Relaxed structures from a DFT study of the C49 ZrSi2(001) / 7.3 F atoms per nm² / C49 ZrSi2(001) junction

They can include metastable forms and reference structures, such as a clean host or a free molecule. Learned potentials proposed many of the starting structures, and made any amorphous part.

One of the parted halves (F2Si45Zr21), relaxed in r2SCAN with the first 27 atoms held:
68
Lattice="9.2654 0 0 2.6603 8.8753 0 0 0 40" pbc="T T F"
Si 0.057 0.042 28.116
Si 3.651 2.718 28.116
Zr 9.937 2.798 28.116
Si 7.12 3.001 28.116
Si 10.715 5.676 28.116
Zr 7.735 5.757 28.116
Si 4.919 5.959 28.116
Si 8.513 8.635 28.116
Zr 5.533 8.715 28.116
Si 8.215 1.517 29.949
Zr 5.399 1.72 29.949
Si 2.419 1.8 29.949
Si 6.014 4.476 29.949
Zr 3.197 4.678 29.949
Si 9.482 4.759 29.949
Si 3.812 7.434 29.949
Zr 10.261 7.637 29.949
Si 7.281 7.717 29.949
Si 0.057 0.042 31.782
Si 3.651 2.718 31.782
Zr 9.937 2.798 31.782
Si 7.12 3.001 31.782
Si 10.715 5.676 31.782
Zr 7.735 5.757 31.782
Si 4.919 5.959 31.782
Si 8.513 8.635 31.782
Zr 5.533 8.715 31.782
F 9.797 2.677 18.688
F 7.576 5.657 18.689
Si 5.565 1.844 19.579
Si 3.356 4.774 19.595
Si 10.399 7.762 19.593
Si 3.55 2.618 20.522
Si 10.621 5.607 20.535
Si 8.389 8.566 20.52
Zr 9.969 2.805 20.598
Zr 7.751 5.786 20.598
Zr 5.593 8.759 20.845
Si 0.118 0.045 20.863
Si 7.158 3.028 20.886
Si 4.938 6.019 20.863
Si 8.235 1.518 22.524
Si 6.02 4.495 22.524
Si 9.546 4.805 22.523
Zr 5.393 1.714 22.604
Si 2.469 1.848 22.558
Zr 3.19 4.674 22.613
Si 3.822 7.442 22.562
Zr 10.255 7.629 22.613
Si 7.341 7.751 22.557
Si 3.637 2.703 24.44
Zr 9.952 2.812 24.409
Si 10.693 5.66 24.438
Zr 7.752 5.768 24.408
Si 8.494 8.624 24.439
Zr 5.553 8.73 24.433
Si 0.059 0.046 24.459
Si 7.122 3.004 24.453
Si 4.921 5.964 24.459
Si 8.218 1.522 26.259
Zr 5.39 1.713 26.274
Si 2.414 1.802 26.277
Si 6.019 4.477 26.258
Zr 3.188 4.673 26.268
Si 9.483 4.759 26.272
Si 3.814 7.435 26.27
Zr 10.253 7.629 26.268
Si 7.281 7.712 26.277

One of the parted halves (F3Si39Zr20), relaxed in r2SCAN with the first 27 atoms held:
62
Lattice="9.2654 0 0 2.6603 8.8753 0 0 0 40" pbc="T T F"
Si 5.342 1.677 6.5
Zr 2.526 1.88 6.5
Si 8.811 1.96 6.5
Si 3.141 4.636 6.5
Zr 9.59 4.838 6.5
Si 6.609 4.919 6.5
Si 10.204 7.594 6.5
Zr 7.388 7.797 6.5
Si 4.408 7.877 6.5
Zr 0 0 8.333
Si 6.449 0.202 8.333
Si 10.044 2.878 8.333
Zr 7.064 2.958 8.333
Si 4.247 3.161 8.333
Si 7.842 5.836 8.333
Zr 4.862 5.917 8.333
Si 2.045 6.119 8.333
Si 5.64 8.795 8.333
Si 5.342 1.677 10.166
Zr 2.526 1.88 10.166
Si 8.811 1.96 10.166
Si 3.141 4.636 10.166
Zr 9.59 4.838 10.166
Si 6.609 4.919 10.166
Si 10.204 7.594 10.166
Zr 7.388 7.797 10.166
Si 4.408 7.877 10.166
Zr 0.016 0.005 12.021
Si 6.444 0.199 12.023
Si 10.024 2.863 12.022
Zr 7.072 2.974 12.02
Si 4.24 3.157 12.004
Zr 4.872 5.925 12.043
Si 7.827 5.855 12.006
Si 2.039 6.115 12.003
Si 5.654 8.776 12.007
Si 5.355 1.698 13.814
Zr 2.516 1.834 13.841
Si 3.121 4.621 13.815
Zr 9.544 4.845 13.841
Si 10.228 7.601 13.812
Si 8.75 1.916 13.857
Si 6.655 4.945 13.88
Zr 7.382 7.794 13.896
Si 4.447 7.915 13.882
Si 10.02 2.862 15.555
Si 6.478 0.227 15.731
Zr 4.842 5.902 15.655
Zr 7.07 2.999 15.751
Si 4.183 3.173 15.774
Si 2.044 6.05 15.771
Zr 2.697 8.871 15.75
Si 7.608 5.805 15.912
Si 5.543 8.582 15.913
Si 4.664 1.132 17.013
Si 9.49 7.098 16.995
Si 3.109 4.609 17.427
Zr 2.136 1.893 17.481
Zr 9.488 4.463 17.481
F 0.492 0.483 17.8
F 7.668 3.293 17.801
F 10.111 2.93 18.854

One of the parted halves (F2Si39Zr20), relaxed in r2SCAN with the first 27 atoms held:
61
Lattice="9.2654 0 0 2.6603 8.8753 0 0 0 40" pbc="T T F"
Si 5.342 1.677 6.5
Zr 2.526 1.88 6.5
Si 8.811 1.96 6.5
Si 3.141 4.636 6.5
Zr 9.59 4.838 6.5
Si 6.609 4.919 6.5
Si 10.204 7.594 6.5
Zr 7.388 7.797 6.5
Si 4.408 7.877 6.5
Zr 0 0 8.333
Si 6.449 0.202 8.333
Si 10.044 2.878 8.333
Zr 7.064 2.958 8.333
Si 4.247 3.161 8.333
Si 7.842 5.836 8.333
Zr 4.862 5.917 8.333
Si 2.045 6.119 8.333
Si 5.64 8.795 8.333
Si 5.342 1.677 10.166
Zr 2.526 1.88 10.166
Si 8.811 1.96 10.166
Si 3.141 4.636 10.166
Zr 9.59 4.838 10.166
Si 6.609 4.919 10.166
Si 10.204 7.594 10.166
Zr 7.388 7.797 10.166
Si 4.408 7.877 10.166
Zr 0.003 0.002 12.013
Si 6.444 0.167 12.017
Si 10.039 2.868 12.015
Zr 7.076 2.97 12.019
Si 4.22 3.165 12.005
Si 7.847 5.846 12.01
Zr 4.875 5.92 12.038
Si 2.037 6.104 11.996
Si 5.652 8.805 12.013
Si 5.348 1.693 13.691
Si 3.13 4.631 13.801
Si 10.202 7.571 13.813
Zr 2.484 1.847 13.883
Si 8.809 1.949 13.858
Zr 9.552 4.809 13.858
Si 6.684 4.939 13.874
Zr 7.341 7.789 13.911
Si 4.44 7.913 13.856
Zr 6.98 2.875 15.577
Zr 4.893 5.924 15.628
Si 4.142 3.362 15.719
Si 2.085 6.063 15.656
Zr 2.669 8.849 15.667
Si 9.803 2.75 15.847
Si 9.279 8.771 15.813
Si 7.695 5.762 15.857
Si 4.66 1.073 16.02
Si 5.405 8.577 15.953
Zr 2.498 1.986 17.478
Si 3.168 4.741 17.453
Zr 9.626 4.827 17.521
Si 10.521 7.419 17.468
F 8.969 4.293 19.244
F 2.337 1.603 19.343

One of the parted halves (F4Si45Zr22), relaxed in r2SCAN with the first 27 atoms held:
71
Lattice="9.2654 0 0 2.6603 8.8753 0 0 0 40" pbc="T T F"
Si 0.057 0.042 28.116
Si 3.651 2.718 28.116
Zr 9.937 2.798 28.116
Si 7.12 3.001 28.116
Si 10.715 5.676 28.116
Zr 7.735 5.757 28.116
Si 4.919 5.959 28.116
Si 8.513 8.635 28.116
Zr 5.533 8.715 28.116
Si 8.215 1.517 29.949
Zr 5.399 1.72 29.949
Si 2.419 1.8 29.949
Si 6.014 4.476 29.949
Zr 3.197 4.678 29.949
Si 9.482 4.759 29.949
Si 3.812 7.434 29.949
Zr 10.261 7.637 29.949
Si 7.281 7.717 29.949
Si 0.057 0.042 31.782
Si 3.651 2.718 31.782
Zr 9.937 2.798 31.782
Si 7.12 3.001 31.782
Si 10.715 5.676 31.782
Zr 7.735 5.757 31.782
Si 4.919 5.959 31.782
Si 8.513 8.635 31.782
Zr 5.533 8.715 31.782
F 8.612 8.709 16.484
Zr 7.961 8.224 18.205
F 7.682 6.237 18.543
F 5.978 8.529 18.543
F 9.819 2.711 18.674
Si 5.607 1.823 19.635
Si 3.389 4.823 19.578
Si 10.418 7.807 19.635
Si 3.556 2.655 20.509
Si 10.626 5.603 20.509
Zr 9.981 2.831 20.596
Zr 7.81 5.845 20.775
Si 8.482 8.612 20.818
Zr 5.639 8.762 20.775
Si 0.156 0.098 20.851
Si 7.201 3.081 20.852
Si 4.998 6.019 20.851
Si 8.252 1.545 22.526
Si 2.488 1.855 22.535
Si 6.04 4.502 22.529
Si 9.554 4.808 22.535
Si 3.844 7.453 22.529
Zr 5.403 1.741 22.614
Zr 3.212 4.689 22.592
Zr 10.282 7.634 22.614
Si 7.243 7.688 22.63
Si 3.634 2.71 24.437
Zr 9.958 2.814 24.409
Si 10.702 5.661 24.437
Zr 7.759 5.753 24.445
Si 8.506 8.63 24.435
Zr 5.537 8.739 24.445
Si 0.064 0.053 24.462
Si 7.13 3.008 24.462
Si 4.925 5.967 24.466
Si 8.22 1.522 26.259
Zr 5.39 1.712 26.264
Si 2.418 1.811 26.28
Si 6.017 4.477 26.269
Zr 3.193 4.675 26.256
Si 9.493 4.753 26.28
Si 3.812 7.439 26.269
Zr 10.251 7.629 26.264
Si 7.281 7.717 26.278

One of the parted halves (F5Si39Zr21), relaxed in r2SCAN with the first 27 atoms held:
65
Lattice="9.2654 0 0 2.6603 8.8753 0 0 0 40" pbc="T T F"
Si 5.342 1.677 6.5
Zr 2.526 1.88 6.5
Si 8.811 1.96 6.5
Si 3.141 4.636 6.5
Zr 9.59 4.838 6.5
Si 6.609 4.919 6.5
Si 10.204 7.594 6.5
Zr 7.388 7.797 6.5
Si 4.408 7.877 6.5
Zr 0 0 8.333
Si 6.449 0.202 8.333
Si 10.044 2.878 8.333
Zr 7.064 2.958 8.333
Si 4.247 3.161 8.333
Si 7.842 5.836 8.333
Zr 4.862 5.917 8.333
Si 2.045 6.119 8.333
Si 5.64 8.795 8.333
Si 5.342 1.677 10.166
Zr 2.526 1.88 10.166
Si 8.811 1.96 10.166
Si 3.141 4.636 10.166
Zr 9.59 4.838 10.166
Si 6.609 4.919 10.166
Si 10.204 7.594 10.166
Zr 7.388 7.797 10.166
Si 4.408 7.877 10.166
Zr 0.018 0.005 12.038
Si 6.442 0.191 12.024
Si 10.035 2.865 12.007
Zr 7.068 2.954 12.022
Si 4.233 3.153 12.02
Si 7.837 5.843 11.993
Zr 4.867 5.935 12.036
Si 2.038 6.126 12.012
Si 5.645 8.795 12.013
Si 5.329 1.667 13.808
Si 3.123 4.646 13.811
Zr 9.555 4.825 13.808
Si 6.63 4.915 13.84
Si 10.219 7.593 13.846
Zr 2.495 1.859 13.874
Si 8.801 1.946 13.874
Zr 7.373 7.777 13.854
Si 4.465 7.938 13.916
Zr 6.995 2.916 15.645
Zr 4.86 5.914 15.624
Si 9.902 2.907 15.677
Si 4.172 3.167 15.716
Si 7.701 5.684 15.747
Si 2.03 6.125 15.73
Si 6.429 0.145 15.752
Zr 0.065 0.04 15.855
Si 5.611 8.685 15.864
Si 5.095 1.539 17.307
Si 3.198 4.727 17.361
Si 10.201 7.558 17.372
Zr 2.286 2.045 17.507
Zr 9.594 4.833 17.506
Zr 7.441 7.577 17.667
F 0.766 0.617 17.854
F 6.399 2.5 17.899
F 8.064 5.696 18.715
F 10.141 3.155 18.767
F 6.443 7.906 19.288

One of the parted halves (FSi45Zr21), relaxed in r2SCAN with the first 27 atoms held:
67
Lattice="9.2654 0 0 2.6603 8.8753 0 0 0 40" pbc="T T F"
Si 0.057 0.042 28.116
Si 3.651 2.718 28.116
Zr 9.937 2.798 28.116
Si 7.12 3.001 28.116
Si 10.715 5.676 28.116
Zr 7.735 5.757 28.116
Si 4.919 5.959 28.116
Si 8.513 8.635 28.116
Zr 5.533 8.715 28.116
Si 8.215 1.517 29.949
Zr 5.399 1.72 29.949
Si 2.419 1.8 29.949
Si 6.014 4.476 29.949
Zr 3.197 4.678 29.949
Si 9.482 4.759 29.949
Si 3.812 7.434 29.949
Zr 10.261 7.637 29.949
Si 7.281 7.717 29.949
Si 0.057 0.042 31.782
Si 3.651 2.718 31.782
Zr 9.937 2.798 31.782
Si 7.12 3.001 31.782
Si 10.715 5.676 31.782
Zr 7.735 5.757 31.782
Si 4.919 5.959 31.782
Si 8.513 8.635 31.782
Zr 5.533 8.715 31.782
F 5.383 8.603 18.677
Si 5.546 1.829 19.61
Si 3.343 4.809 19.59
Si 10.425 7.738 19.589
Si 3.527 2.642 20.508
Si 10.584 5.578 20.499
Si 8.406 8.537 20.512
Zr 5.56 8.734 20.596
Zr 9.996 2.847 20.847
Si 7.183 3.048 20.846
Zr 7.8 5.799 20.847
Si 0.089 0.108 20.86
Si 4.991 5.972 20.861
Si 8.224 1.533 22.548
Si 2.488 1.834 22.55
Si 6.031 4.478 22.548
Si 3.829 7.447 22.508
Zr 5.398 1.718 22.611
Zr 3.196 4.674 22.598
Si 9.534 4.796 22.578
Zr 10.258 7.636 22.599
Si 7.334 7.773 22.552
Si 3.633 2.709 24.436
Zr 9.956 2.811 24.432
Si 10.708 5.671 24.437
Zr 7.753 5.771 24.432
Si 8.501 8.62 24.437
Zr 5.55 8.727 24.415
Si 0.059 0.046 24.451
Si 7.123 3.005 24.459
Si 4.921 5.962 24.451
Si 8.219 1.517 26.266
Zr 5.392 1.714 26.262
Si 2.423 1.798 26.276
Si 6.014 4.48 26.267
Zr 3.189 4.67 26.269
Si 9.483 4.759 26.279
Si 3.816 7.437 26.256
Zr 10.252 7.631 26.269
Si 7.28 7.722 26.276

One of the parted halves (F3Si39Zr20), relaxed in r2SCAN with the first 27 atoms held:
62
Lattice="9.2654 0 0 2.6603 8.8753 0 0 0 40" pbc="T T F"
Si 5.342 1.677 6.5
Zr 2.526 1.88 6.5
Si 8.811 1.96 6.5
Si 3.141 4.636 6.5
Zr 9.59 4.838 6.5
Si 6.609 4.919 6.5
Si 10.204 7.594 6.5
Zr 7.388 7.797 6.5
Si 4.408 7.877 6.5
Zr 0 0 8.333
Si 6.449 0.202 8.333
Si 10.044 2.878 8.333
Zr 7.064 2.958 8.333
Si 4.247 3.161 8.333
Si 7.842 5.836 8.333
Zr 4.862 5.917 8.333
Si 2.045 6.119 8.333
Si 5.64 8.795 8.333
Si 5.342 1.677 10.166
Zr 2.526 1.88 10.166
Si 8.811 1.96 10.166
Si 3.141 4.636 10.166
Zr 9.59 4.838 10.166
Si 6.609 4.919 10.166
Si 10.204 7.594 10.166
Zr 7.388 7.797 10.166
Si 4.408 7.877 10.166
Si 6.427 0.202 11.984
Si 10.041 2.864 12.012
Zr 7.071 2.971 12.006
Si 4.235 3.154 11.969
Zr 4.871 5.924 12.029
Si 7.831 5.853 12.013
Si 2.036 6.113 11.986
Si 5.652 8.797 12.02
Zr 2.662 8.872 12.025
Si 5.372 1.664 13.79
Si 8.792 1.947 13.844
Si 3.122 4.619 13.823
Zr 9.529 4.802 13.849
Si 10.191 7.557 13.815
Zr 2.505 1.853 13.883
Si 6.644 4.941 13.863
Zr 7.347 7.791 13.929
Si 4.443 7.926 13.877
Si 1.983 6.063 15.49
Si 6.522 0.252 15.554
Zr 7.022 2.936 15.59
Si 4.24 3.255 15.613
Zr 4.842 5.936 15.652
Zr 2.668 8.816 15.658
Si 9.83 2.741 15.767
Si 7.637 5.71 15.854
Si 5.445 8.64 15.949
Si 4.664 1.139 16.703
Si 3.279 4.527 17.482
Zr 9.725 4.897 17.571
Si 2.703 6.786 17.599
Zr 2.277 1.978 17.678
F 9.957 3.183 18.72
F 8.92 5.904 18.99
F 2.049 0.871 19.226

One of the parted halves (F3Si45Zr22), relaxed in r2SCAN with the first 27 atoms held:
70
Lattice="9.2654 0 0 2.6603 8.8753 0 0 0 40" pbc="T T F"
Si 0.057 0.042 28.116
Si 3.651 2.718 28.116
Zr 9.937 2.798 28.116
Si 7.12 3.001 28.116
Si 10.715 5.676 28.116
Zr 7.735 5.757 28.116
Si 4.919 5.959 28.116
Si 8.513 8.635 28.116
Zr 5.533 8.715 28.116
Si 8.215 1.517 29.949
Zr 5.399 1.72 29.949
Si 2.419 1.8 29.949
Si 6.014 4.476 29.949
Zr 3.197 4.678 29.949
Si 9.482 4.759 29.949
Si 3.812 7.434 29.949
Zr 10.261 7.637 29.949
Si 7.281 7.717 29.949
Si 0.057 0.042 31.782
Si 3.651 2.718 31.782
Zr 9.937 2.798 31.782
Si 7.12 3.001 31.782
Si 10.715 5.676 31.782
Zr 7.735 5.757 31.782
Si 4.919 5.959 31.782
Si 8.513 8.635 31.782
Zr 5.533 8.715 31.782
F 8.628 8.718 16.491
Zr 7.963 8.225 18.212
F 7.679 6.233 18.527
F 5.973 8.526 18.527
Si 5.583 1.829 19.638
Si 3.405 4.834 19.563
Si 10.416 7.782 19.64
Si 3.531 2.664 20.485
Si 10.629 5.576 20.486
Si 0.154 0.131 20.827
Zr 10.009 2.852 20.843
Si 7.234 3.069 20.827
Zr 7.817 5.84 20.771
Si 5.012 6.029 20.848
Si 8.479 8.61 20.817
Zr 5.637 8.769 20.772
Si 8.246 1.54 22.548
Si 6.05 4.497 22.514
Si 3.843 7.463 22.514
Zr 5.405 1.741 22.61
Si 2.496 1.844 22.556
Zr 3.218 4.693 22.575
Si 9.547 4.819 22.556
Zr 10.284 7.636 22.61
Si 7.241 7.686 22.625
Si 3.644 2.721 24.434
Zr 9.961 2.815 24.425
Si 10.716 5.667 24.435
Zr 7.758 5.753 24.447
Si 8.507 8.63 24.431
Zr 5.537 8.737 24.447
Si 0.064 0.055 24.461
Si 7.132 3.007 24.461
Si 4.926 5.967 24.459
Si 8.22 1.522 26.268
Zr 5.392 1.712 26.257
Si 2.422 1.809 26.282
Si 6.016 4.479 26.267
Zr 3.193 4.674 26.254
Si 9.493 4.758 26.282
Si 3.814 7.437 26.267
Zr 10.252 7.631 26.257
Si 7.286 7.719 26.278
